Relaxed structures: C2/m CuAl(11-2) on I-42d SiO2(100)

2 cells of CuAl(11-2) on 3 of SiO2(100), with [132] along [011]; the film is strained by +3.8% and −4.2% in the plane and +0.4% along its normal. The learned potential PET-MAD placed the film on the substrate, for up to three pairs of terminations. DFT then relaxed up to 6 Å on each side of the interface, with the rest of the substrate held and the rest of the film rigid, and the same atoms of each slab alone.

The strained slab of C2/m CuAl(11-2) alone (50 Al and 50 Cu atoms), relaxed in r2SCAN+rVV10:
100
Lattice="4.8856 7.2981 0 -9.7713 7.2981 0 0 0 25.6" pbc="T T F"
Cu 0.014 7.284 7.004
Cu -4.872 10.934 7.004
Al -2.33 7.182 7.203
Al -7.215 10.83 7.203
Al -0.84 4.919 7.272
Al -5.723 8.568 7.273
Al 1.449 9.294 7.288
Al -3.438 12.945 7.288
Cu -3.312 4.698 7.403
Cu -8.195 8.348 7.403
Cu -1.017 9.404 7.668
Cu -5.904 13.054 7.668
Al -0.901 0.996 7.773
Al -5.789 4.644 7.774
Al 1.497 5.877 8.189
Al -3.386 9.53 8.189
Cu 0.523 3.126 8.264
Cu -4.363 6.773 8.264
Cu -1.838 3.151 8.741
Cu -6.724 6.8 8.74
Cu -4.175 3.228 9.364
Cu -9.061 6.877 9.365
Al -0.154 7.835 9.422
Al -5.04 11.485 9.422
Al -2.753 5.324 9.718
Al -7.638 8.972 9.719
Cu 2.288 4.214 9.869
Cu -2.597 7.863 9.868
Al 3.394 6.605 10.038
Al -1.49 10.253 10.04
Cu -0.414 1.713 10.226
Cu -5.3 5.362 10.226
Al -0.232 4.29 10.341
Al -5.118 7.939 10.341
Al 2.006 9.003 10.722
Al -2.879 12.652 10.721
Cu 1.193 6.386 10.79
Cu -3.693 10.036 10.79
Cu -1.186 6.372 11.344
Cu -6.072 10.021 11.344
Cu 1.332 2.744 11.859
Al -4.377 3.802 11.912
Cu -3.554 6.394 11.859
Al -9.263 7.451 11.911
Al 2.768 4.843 12.277
Al -2.118 8.492 12.277
Cu 2.886 7.425 12.428
Cu -1.999 11.074 12.428
Al -0.874 2.528 12.589
Al -5.76 6.177 12.589
Cu 0.255 4.928 12.749
Cu -4.63 8.577 12.749
Al 0.373 7.51 12.901
Al -4.513 11.159 12.901
Cu -3.066 2.321 13.309
Al -2.229 4.93 13.275
Cu -7.952 5.971 13.309
Al -7.115 8.579 13.275
Cu -0.552 9.627 13.824
Cu -5.438 13.276 13.824
Al 1.137 3.348 14.433
Cu 1.949 5.976 14.354
Al -3.748 6.997 14.433
Cu -2.937 9.625 14.354
Al 3.398 8.071 14.819
Al -1.488 11.72 14.819
Cu -1.337 3.371 14.934
Cu -6.223 7.02 14.934
Al -0.232 5.734 15.131
Al -5.118 9.383 15.131
Cu 0.865 8.156 15.253
Cu -4.021 11.805 15.253
Al -3.875 3.421 15.424
Al -8.76 7.07 15.424
Al -1.587 8.16 15.73
Al -6.472 11.809 15.73
Cu -2.442 5.536 15.826
Cu -7.327 9.185 15.826
Cu 0.09 1.943 16.404
Cu -4.796 5.592 16.404
Cu -2.287 1.917 16.879
Cu -7.173 5.566 16.879
Al 1.757 6.614 16.899
Al -3.128 10.263 16.899
Al -0.97 4.018 17.405
Cu -0.7 6.646 17.446
Al -5.855 7.667 17.405
Cu -5.586 10.295 17.446
Cu -3.381 4.015 17.765
Cu -8.266 7.664 17.765
Al 0.508 8.87 17.821
Al -4.377 12.519 17.821
Al 4.002 7.5 17.944
Al -0.884 11.149 17.944
Al 1.725 2.965 18.007
Al -3.161 6.614 18.007
Cu 3.102 5.099 18.193
Cu -1.784 8.748 18.193
Cu 0.764 5.111 18.586
Cu -4.121 8.76 18.586

The interface (50 Al, 50 Cu, 96 O and 48 Si atoms), relaxed in r2SCAN+rVV10:
244
Lattice="4.8856 7.2981 0 -9.7713 7.2981 0 0 0 46.08" pbc="T T F"
O -0.798 0.757 7.061
O -5.683 8.055 7.061
O -0.798 8.055 7.061
O 1.068 2.741 7.735
O -3.818 10.039 7.735
O 1.068 10.039 7.735
Si -0.168 1.635 8.119
Si -5.054 8.933 8.119
Si -0.168 8.933 8.119
Si -2.716 3.279 8.698
Si 2.17 3.279 8.698
Si -2.716 10.577 8.698
O -1.26 2.753 8.848
O -6.145 10.051 8.848
O -1.26 10.051 8.848
O 0.542 1.015 9.497
O -3.023 4.591 9.518
O 1.863 4.591 9.518
O -4.343 8.313 9.497
O 0.542 8.313 9.497
O -3.023 11.889 9.518
O -6.028 6.358 10.175
O -1.142 6.358 10.175
O 3.744 6.358 10.175
Si -7.282 5.525 10.728
Si -2.396 5.525 10.728
Si 2.49 5.525 10.728
Si -9.73 7.345 10.683
Si -4.845 7.345 10.683
Si 0.041 7.345 10.683
O -8.48 6.47 11.218
O -3.594 6.47 11.218
O 1.292 6.47 11.218
O -0.528 0.913 11.924
O -1.917 4.554 11.916
O 2.968 4.554 11.916
O -5.414 8.211 11.924
O -0.528 8.211 11.924
O -1.917 11.852 11.916
O -3.664 2.737 12.622
O 1.221 2.737 12.622
O -3.664 10.035 12.622
Si 0 1.825 13.149
Si -2.443 3.649 13.149
Si 2.443 3.649 13.149
Si -4.886 9.123 13.149
Si 0 9.123 13.149
Si -2.443 10.947 13.149
O -1.221 2.737 13.676
O -6.107 10.035 13.676
O -1.221 10.035 13.676
O 0.527 0.912 14.371
O -2.97 4.561 14.371
O 1.916 4.561 14.371
O -4.358 8.21 14.371
O 0.527 8.21 14.371
O -2.97 11.859 14.371
O -6.107 6.386 15.065
O -1.221 6.386 15.065
O 3.664 6.386 15.065
Si 0 0 15.592
Si -7.328 5.474 15.592
Si -2.443 5.474 15.592
Si 2.443 5.474 15.592
Si -4.886 7.298 15.592
Si 0 7.298 15.592
O -8.55 6.386 16.119
O -3.664 6.386 16.119
O 1.221 6.386 16.119
O -0.527 0.912 16.813
O -1.916 4.561 16.813
O 2.97 4.561 16.813
O -5.413 8.21 16.813
O -0.527 8.21 16.813
O -1.916 11.859 16.813
O -3.664 2.737 17.508
O 1.221 2.737 17.508
O -3.664 10.035 17.508
Si 0 1.825 18.035
Si -2.443 3.649 18.035
Si 2.443 3.649 18.035
Si -4.886 9.123 18.035
Si 0 9.123 18.035
Si -2.443 10.947 18.035
O -1.221 2.737 18.562
O -6.107 10.035 18.562
O -1.221 10.035 18.562
O 0.527 0.912 19.256
O -2.97 4.561 19.256
O 1.916 4.561 19.256
O -4.358 8.21 19.256
O 0.527 8.21 19.256
O -2.97 11.859 19.256
O -6.107 6.386 19.951
O -1.221 6.386 19.951
O 3.664 6.386 19.951
Si 0 0 20.478
Si -7.328 5.474 20.478
Si -2.443 5.474 20.478
Si 2.443 5.474 20.478
Si -4.886 7.298 20.478
Si 0 7.298 20.478
O -8.543 6.395 21.004
O -3.661 6.383 21.017
O 1.217 6.365 21.006
O -1.861 4.491 21.611
O -6.742 11.739 21.565
O -0.562 0.878 21.711
O -5.426 8.206 21.698
O -1.956 11.839 21.698
O -0.416 8.193 21.786
O 1.318 2.53 22.369
O -3.597 2.74 22.549
O -3.622 9.918 22.471
Si -7.305 10.879 22.801
Si 0.03 1.742 22.937
Si -2.332 3.67 22.914
Si -2.461 10.935 22.933
Si -4.909 9.072 22.958
Si 0.033 9.14 23.036
O -1.109 2.767 23.458
O -6.075 10.069 23.458
O -1.195 10.103 23.468
O 1.823 4.646 23.802
O -2.741 4.782 24.002
O -3.062 11.886 24.104
O 0.452 0.774 24.175
O -4.539 8.099 24.189
O 0.469 8.377 24.403
O 3.28 6.621 24.869
Si 2.178 5.453 25.145
O -6.504 6.559 25.11
O -1.642 7.065 25.068
Si -2.515 5.714 25.279
Si -2.704 12.707 25.436
Si -5.123 7.377 25.532
Si 4.586 7.403 25.464
O 0.746 6.072 25.587
Si -0.123 7.467 25.636
O -4.032 6.12 25.781
O -4.116 13.417 26.01
O 2.72 4.422 26.219
O -1.761 4.847 26.424
O -2.189 11.704 26.602
Cu -5.246 5.022 27.347
Cu -0.538 1.366 27.351
Al -5.483 8.661 27.645
Al -0.629 5.042 27.78
Al -7.111 11.062 27.796
Cu -7.896 8.659 27.942
Al -4.396 13.795 27.947
Cu 0.149 7.61 28.009
Cu -3.03 4.89 28.137
Al 0.497 10.067 28.06
Al -2.164 7.361 28.397
Cu -4.754 11.059 28.404
Al -2.279 11.159 28.363
Al 2.598 7.546 28.641
Cu -1.955 2.778 28.726
Cu -6.805 6.597 28.694
Al 0.458 2.904 29.093
Cu 1.246 5.432 29.161
Al -4.449 6.467 29.223
Cu -3.646 9.095 29.188
Cu -6.107 12.749 29.546
Cu -1.212 9.211 29.656
Cu -3.72 12.659 30.079
Al -7.835 8.055 30.318
Cu 1.122 9.012 30.264
Al -2.875 4.304 30.453
Al -0.259 6.955 30.553
Al -5.18 10.64 30.724
Cu -0.431 4.366 30.843
Cu -5.386 8.052 30.783
Al -6.437 5.585 30.937
Al -1.519 1.888 30.952
Cu 2.256 6.853 31.117
Cu -2.646 10.546 31.112
Al 2.091 4.316 31.227
Al -2.816 7.973 31.248
Al -5.061 14.111 31.611
Cu 0.655 2.211 31.71
Cu -4.242 5.857 31.715
Al -0.192 10.5 31.657
Cu -1.845 5.88 32.216
Cu -6.748 9.518 32.246
Cu 0.51 5.843 32.779
Al 1.344 8.449 32.811
Cu -4.375 9.492 32.779
Al -3.541 12.098 32.811
Al -0.94 3.732 33.184
Al -5.825 7.381 33.184
Cu -1.058 1.15 33.335
Cu -5.944 4.799 33.335
Al 2.702 6.047 33.495
Al -2.183 9.697 33.495
Cu 1.573 3.647 33.655
Cu -3.313 7.296 33.655
Al -3.43 4.714 33.808
Al -8.316 8.363 33.808
Al -0.828 7.294 34.181
Cu 0.015 9.914 34.21
Al -5.714 10.943 34.181
Cu -4.87 13.563 34.21
Cu -2.504 2.592 34.736
Cu -7.39 6.241 34.736
Cu -0.117 2.593 35.254
Cu -5.002 6.242 35.254
Al 0.694 5.216 35.355
Al -4.192 8.865 35.355
Al 3.325 7.808 35.744
Al -1.561 11.457 35.744
Cu 3.17 5.215 35.826
Cu -1.716 8.864 35.826
Al -2.813 6.472 36.018
Al -7.698 10.121 36.018
Cu -3.932 4.079 36.179
Cu -8.818 7.728 36.179
Al 0.822 8.818 36.344
Al -4.064 12.467 36.344
Al -1.488 4.05 36.614
Al -6.374 7.699 36.614
Cu -0.609 6.719 36.705
Cu -5.495 10.368 36.705
Cu 1.737 6.625 37.337
Cu -3.149 10.274 37.337
Al 0.179 2.096 37.843
Al -4.707 5.745 37.843
Cu 4.1 6.623 37.787
Cu -0.785 10.272 37.787
Al 2.697 4.494 38.269
Al -2.189 8.143 38.269
Cu -2.332 5.598 38.368
Cu -7.218 9.248 38.368
Al 0.135 5.421 38.731
Cu 0.274 8.178 38.66
Al -4.751 9.07 38.731
Cu -4.612 11.827 38.66
Al -3.611 3.383 38.762
Al -8.497 7.032 38.762
Al 2.735 8.423 38.775
Al -2.151 12.072 38.775
Cu -1.292 3.465 39.068
Cu -6.178 7.114 39.068

The strained slab of C2/m CuAl(11-2) alone (50 Al and 50 Cu atoms), relaxed in r2SCAN+rVV10:
100
Lattice="4.8856 7.2981 0 -9.7713 7.2981 0 0 0 25.6" pbc="T T F"
Cu -0.523 1.297 6.988
Cu -5.408 4.946 6.988
Cu -3.067 4.933 7.389
Cu -7.953 8.582 7.389
Al -2.201 7.351 7.592
Al 0.427 10.096 7.554
Al -7.086 11 7.592
Al -4.459 13.745 7.554
Al -0.76 5.074 7.668
Al -5.645 8.723 7.668
Cu 0.202 7.5 7.819
Cu -4.683 11.149 7.819
Cu -2.004 2.832 8.099
Cu -6.89 6.481 8.099
Al 2.622 7.513 8.171
Al -2.263 11.162 8.171
Al 0.442 2.82 8.655
Cu 1.299 5.405 8.694
Al -4.444 6.469 8.655
Cu -3.587 9.054 8.694
Cu -1.205 9.072 9.173
Cu -6.09 12.721 9.173
Al -2.882 4.376 9.828
Al -7.767 8.025 9.828
Cu 1.135 9.04 9.765
Cu -3.751 12.689 9.765
Al -0.284 6.915 10.158
Al -5.169 10.564 10.158
Cu -0.439 4.369 10.334
Cu -5.324 8.018 10.334
Al -1.533 1.949 10.445
Al -6.418 5.598 10.445
Cu 2.262 6.868 10.635
Cu -2.623 10.517 10.635
Al 2.1 4.288 10.783
Al -2.786 7.937 10.783
Cu 0.668 2.183 11.213
Cu -4.218 5.832 11.213
Al -0.154 10.524 11.162
Al -5.04 14.173 11.162
Cu -1.845 5.849 11.781
Cu -6.73 9.498 11.781
Cu 0.527 5.844 12.299
Al 1.361 8.45 12.331
Cu -4.358 9.493 12.299
Al -3.524 12.099 12.331
Al -0.923 3.733 12.703
Al -5.808 7.382 12.703
Cu -1.041 1.151 12.854
Cu -5.927 4.8 12.854
Al 2.719 6.048 13.015
Al -2.166 9.697 13.015
Cu 1.59 3.648 13.175
Cu -3.296 7.297 13.175
Al -3.413 4.715 13.328
Al -8.299 8.364 13.328
Al -0.811 7.295 13.701
Cu 0.032 9.915 13.73
Al -5.697 10.944 13.701
Cu -4.853 13.564 13.73
Cu -2.487 2.593 14.256
Cu -7.373 6.242 14.256
Cu -0.1 2.593 14.774
Cu -4.985 6.243 14.774
Al 0.711 5.217 14.875
Al -4.175 8.866 14.875
Cu 3.187 5.216 15.346
Al 3.342 7.809 15.264
Cu -1.699 8.865 15.346
Al -1.544 11.458 15.264
Al -2.796 6.473 15.537
Al -7.681 10.122 15.537
Cu -3.915 4.08 15.699
Cu -8.801 7.729 15.699
Al 0.839 8.819 15.863
Al -4.047 12.468 15.863
Al -1.471 4.051 16.134
Al -6.357 7.7 16.134
Cu -0.592 6.72 16.224
Cu -5.478 10.369 16.224
Cu 1.754 6.626 16.856
Cu -3.132 10.275 16.856
Cu 4.117 6.623 17.307
Cu -0.768 10.273 17.307
Al 0.196 2.097 17.363
Al -4.69 5.746 17.363
Al 2.714 4.495 17.788
Al -2.172 8.144 17.788
Cu -2.315 5.599 17.888
Cu -7.201 9.248 17.888
Cu 0.291 8.179 18.179
Cu -4.595 11.828 18.179
Al -3.594 3.384 18.281
Al 0.152 5.422 18.251
Al -8.48 7.033 18.281
Al 2.752 8.424 18.295
Al -4.734 9.071 18.251
Al -2.134 12.073 18.295
Cu -1.275 3.466 18.588
Cu -6.161 7.115 18.588

The interface (50 Al, 50 Cu, 96 O and 48 Si atoms), relaxed in r2SCAN+rVV10:
244
Lattice="4.8856 7.2981 0 -9.7713 7.2981 0 0 0 46.08" pbc="T T F"
O -0.798 0.757 7.078
O -5.683 8.055 7.078
O -0.798 8.055 7.078
O 1.068 2.741 7.753
O -3.818 10.039 7.753
O 1.068 10.039 7.753
Si -0.168 1.635 8.137
Si -5.054 8.933 8.137
Si -0.168 8.933 8.137
Si -2.716 3.279 8.716
Si 2.17 3.279 8.716
Si -2.716 10.577 8.716
O -1.26 2.753 8.866
O -6.145 10.051 8.866
O -1.26 10.051 8.866
O 0.542 1.015 9.514
O -3.023 4.591 9.536
O 1.863 4.591 9.536
O -4.343 8.313 9.514
O 0.542 8.313 9.514
O -3.023 11.889 9.536
O -6.028 6.358 10.193
O -1.142 6.358 10.193
O 3.744 6.358 10.193
Si -7.282 5.525 10.745
Si -2.396 5.525 10.745
Si 2.49 5.525 10.745
Si -9.73 7.345 10.7
Si -4.845 7.345 10.7
Si 0.041 7.345 10.7
O -8.48 6.47 11.236
O -3.594 6.47 11.236
O 1.292 6.47 11.236
O -0.528 0.913 11.941
O -1.917 4.554 11.934
O 2.968 4.554 11.934
O -5.414 8.211 11.941
O -0.528 8.211 11.941
O -1.917 11.852 11.934
O -3.664 2.737 12.64
O 1.221 2.737 12.64
O -3.664 10.035 12.64
Si 0 1.825 13.167
Si -2.443 3.649 13.167
Si 2.443 3.649 13.167
Si -4.886 9.123 13.167
Si 0 9.123 13.167
Si -2.443 10.947 13.167
O -1.221 2.737 13.694
O -6.107 10.035 13.694
O -1.221 10.035 13.694
O 0.527 0.912 14.388
O -2.97 4.561 14.388
O 1.916 4.561 14.388
O -4.358 8.21 14.388
O 0.527 8.21 14.388
O -2.97 11.859 14.388
O -6.107 6.386 15.082
O -1.221 6.386 15.082
O 3.664 6.386 15.082
Si 0 0 15.61
Si -7.328 5.474 15.61
Si -2.443 5.474 15.61
Si 2.443 5.474 15.61
Si -4.886 7.298 15.61
Si 0 7.298 15.61
O -8.55 6.386 16.137
O -3.664 6.386 16.137
O 1.221 6.386 16.137
O -0.527 0.912 16.831
O -1.916 4.561 16.831
O 2.97 4.561 16.831
O -5.413 8.21 16.831
O -0.527 8.21 16.831
O -1.916 11.859 16.831
O -3.664 2.737 17.525
O 1.221 2.737 17.525
O -3.664 10.035 17.525
Si 0 1.825 18.052
Si -2.443 3.649 18.052
Si 2.443 3.649 18.052
Si -4.886 9.123 18.052
Si 0 9.123 18.052
Si -2.443 10.947 18.052
O -1.221 2.737 18.58
O -6.107 10.035 18.58
O -1.221 10.035 18.58
O 0.527 0.912 19.274
O -2.97 4.561 19.274
O 1.916 4.561 19.274
O -4.358 8.21 19.274
O 0.527 8.21 19.274
O -2.97 11.859 19.274
O -6.107 6.386 19.968
O -1.221 6.386 19.968
O 3.664 6.386 19.968
Si 0 0 20.495
Si -7.328 5.474 20.495
Si -2.443 5.474 20.495
Si 2.443 5.474 20.495
Si -4.886 7.298 20.495
Si 0 7.298 20.495
O -3.658 6.386 21.041
O 1.228 6.391 21.018
O -3.666 13.67 21.013
O -1.84 4.427 21.548
O 2.958 4.548 21.718
O -5.478 8.175 21.717
O -1.929 11.778 21.656
O -0.423 0.873 21.806
O -0.516 8.164 21.764
O -3.745 9.959 22.399
O 1.085 10.114 22.39
O 1.128 2.854 22.54
Si -2.494 3.66 22.795
Si -2.528 10.903 22.868
Si -0.05 1.861 23.043
Si 2.419 3.706 22.989
Si -4.964 9.062 22.963
Si -0.065 9.14 22.969
O -1.383 2.694 23.419
O -6.168 10.01 23.495
O -1.339 9.991 23.468
O -2.913 4.874 23.782
O -3.08 11.9 24.002
O -4.428 8.074 24.142
O 1.971 4.747 24.165
O 0.487 8.346 24.27
O 0.441 1.21 24.441
O -5.783 5.869 24.799
O 3.885 6.464 24.787
O -0.885 6.249 24.957
Si -2.205 5.336 25.143
Si -2.362 12.609 25.258
Si 2.643 5.605 25.354
Si -4.79 7.053 25.362
Si -9.648 7.377 25.592
Si 0.019 7.473 25.571
O -8.182 6.581 25.67
O -3.347 6.281 25.891
O -1.905 4.014 25.986
O 1.519 6.728 26.027
O -2.282 11.551 26.46
O -6.64 11.937 26.527
Cu -0.402 3.727 27.099
Cu -5.458 7.76 27.317
Cu -2.944 3.719 27.61
Cu -7.842 7.598 27.607
Al -1.047 8.551 27.742
Al -3.74 6.145 27.941
Al 2.041 7.35 27.9
Cu 4.429 7.619 27.881
Cu -5.211 4.008 28.135
Al -2.715 11.061 28.078
Al -6.166 12.337 28.153
Al 1.017 2.402 28.44
Cu -3.562 8.755 28.467
Cu 1.095 4.947 28.625
Cu -1.524 2.315 28.911
Cu -6.336 6.08 28.901
Al -1.334 5.01 29.023
Al -6.274 8.805 29.169
Al 0.904 9.603 29.336
Al -3.938 13.37 29.323
Cu 0.204 7.131 29.437
Cu -4.689 10.813 29.425
Cu -2.207 7.178 29.758
Cu -7.124 10.87 30.012
Al -0.552 0.805 30.447
Cu -4.564 7.225 30.364
Al -5.463 4.505 30.52
Cu 0.291 3.544 30.602
Al 1.726 5.678 30.871
Al -3.175 9.291 30.867
Cu -2.999 11.867 31.05
Cu 1.887 8.205 31.097
Al -1.93 3.259 31.172
Al -6.753 6.92 31.22
Cu -0.839 5.71 31.374
Cu -5.703 9.369 31.444
Al -0.662 8.262 31.484
Al -5.501 11.938 31.52
Al -3.298 5.711 31.828
Cu -4.127 3.088 31.919
Cu -8.981 6.746 31.926
Al -8.202 9.3 31.879
Cu 3.301 6.727 32.472
Cu -1.601 10.357 32.466
Cu 0.922 6.732 33.029
Cu -3.963 10.381 33.029
Al 0.089 4.126 33.06
Al -4.797 7.775 33.06
Al 2.373 8.843 33.433
Al -2.513 12.492 33.433
Cu -2.395 4.127 33.584
Cu -7.28 7.776 33.584
Al -1.27 6.528 33.745
Al -6.155 10.177 33.745
Cu -0.14 8.928 33.905
Cu -5.026 12.577 33.905
Al -0.023 0.563 34.057
Al -4.908 4.212 34.057
Al 2.224 5.27 34.416
Al -2.662 8.919 34.416
Cu 1.409 2.655 34.456
Cu -3.476 6.304 34.456
Cu -0.96 2.683 34.951
Cu -5.846 6.332 34.951
Cu -3.363 2.682 35.507
Cu -8.249 6.332 35.507
Al 0.81 7.402 35.634
Al -4.075 11.052 35.634
Al -1.917 4.771 35.987
Cu -1.724 7.362 36.044
Al -6.802 8.42 35.987
Cu -6.609 11.011 36.044
Al -0.713 9.819 36.221
Al -5.598 13.468 36.221
Cu 0.469 1.17 36.448
Cu -4.417 4.819 36.448
Al 0.573 3.722 36.589
Al -4.313 7.371 36.589
Cu 2.012 5.751 36.998
Cu -2.873 9.4 36.998
Al -1.823 1.739 37.123
Al -6.708 5.388 37.123
Cu -0.312 5.974 37.563
Cu -5.198 9.623 37.563
Cu -2.676 5.994 38.027
Cu -7.561 9.643 38.027
Al -3.737 3.125 38.23
Al -8.623 6.774 38.23
Cu 3.676 7.092 38.499
Al -1.297 8.137 38.519
Cu -1.21 10.741 38.499
Al -6.183 11.786 38.519
Al 1.289 7.543 38.559
Al -3.597 11.192 38.559
Al -1.355 4.087 38.819
Al -6.24 7.736 38.819
Cu 1.091 4.323 38.932
Cu -3.794 7.972 38.932
Al 0.1 1.892 39.044
Al -4.786 5.541 39.044

The strained slab of C2/m CuAl(11-2) alone (50 Al and 50 Cu atoms), relaxed in r2SCAN+rVV10:
100
Lattice="4.8856 7.2981 0 -9.7713 7.2981 0 0 0 25.6" pbc="T T F"
Cu -0.469 3.865 6.81
Cu -5.355 7.514 6.81
Cu -2.883 3.953 7.374
Cu -7.768 7.602 7.374
Cu -0.357 0.339 7.818
Cu -5.243 3.988 7.818
Al 1.091 2.459 7.972
Al -3.795 6.108 7.972
Al -1.267 8.861 7.994
Al -6.152 12.51 7.994
Al 2.2 7.479 8.102
Al -2.686 11.128 8.103
Cu 1.207 5.066 8.172
Cu -3.678 8.715 8.172
Cu -1.458 2.409 8.547
Cu -6.344 6.058 8.547
Al -1.24 5.141 8.68
Al -6.125 8.791 8.68
Cu 0.136 7.202 9.142
Al 0.981 9.753 9.091
Cu -4.75 10.851 9.142
Al -3.905 13.402 9.091
Cu -2.253 7.193 9.639
Cu -7.139 10.842 9.639
Cu 0.288 3.54 10.194
Cu -4.598 7.189 10.194
Al -0.547 0.917 10.26
Al -5.433 4.566 10.26
Al 1.703 5.679 10.554
Al -3.182 9.329 10.554
Cu 1.88 8.219 10.776
Cu -3.006 11.867 10.776
Al -1.923 3.332 10.881
Al -6.809 6.981 10.881
Cu -0.831 5.726 11.098
Cu -5.717 9.375 11.098
Al -0.667 8.307 11.231
Al -5.553 11.956 11.231
Al -3.308 5.72 11.614
Al -8.194 9.369 11.614
Cu -4.116 3.106 11.66
Cu -9.002 6.755 11.66
Cu 3.279 6.739 12.204
Cu -1.607 10.388 12.204
Cu 0.911 6.747 12.74
Cu -3.974 10.396 12.74
Al 0.078 4.142 12.772
Al -4.808 7.791 12.772
Al 2.362 8.858 13.145
Al -2.524 12.507 13.145
Cu -2.406 4.143 13.296
Cu -7.291 7.792 13.296
Al -1.28 6.543 13.456
Al -6.166 10.192 13.456
Cu -0.151 8.944 13.616
Cu -5.037 12.593 13.616
Al -0.034 0.578 13.769
Al -4.919 4.227 13.769
Al 2.213 5.286 14.128
Al -2.672 8.935 14.128
Cu 1.399 2.67 14.168
Cu -3.487 6.319 14.168
Cu -0.971 2.699 14.662
Cu -5.856 6.348 14.662
Cu -3.374 2.698 15.218
Cu -8.26 6.347 15.218
Al 0.799 7.418 15.345
Al -4.086 11.067 15.345
Al -1.927 4.787 15.698
Al -6.813 8.436 15.698
Cu -1.734 7.377 15.756
Cu -6.62 11.026 15.756
Al -0.724 9.834 15.933
Al -5.609 13.483 15.933
Cu 0.458 1.185 16.16
Cu -4.428 4.834 16.16
Al 0.562 3.737 16.301
Al -4.324 7.386 16.301
Cu 2.001 5.766 16.71
Cu -2.884 9.415 16.71
Al -1.834 1.754 16.835
Al -6.719 5.403 16.835
Cu -0.323 5.989 17.274
Cu -5.209 9.638 17.274
Cu -2.686 6.009 17.739
Cu -7.572 9.658 17.739
Al -3.748 3.14 17.941
Al -8.634 6.789 17.941
Cu 3.665 7.107 18.21
Al -1.308 8.153 18.231
Cu -1.221 10.756 18.21
Al -6.194 11.802 18.231
Al 1.278 7.559 18.27
Al -3.608 11.208 18.27
Al -1.365 4.102 18.53
Al -6.251 7.751 18.53
Cu 1.081 4.338 18.643
Cu -3.805 7.987 18.643
Al 0.089 1.907 18.756
Al -4.797 5.556 18.756
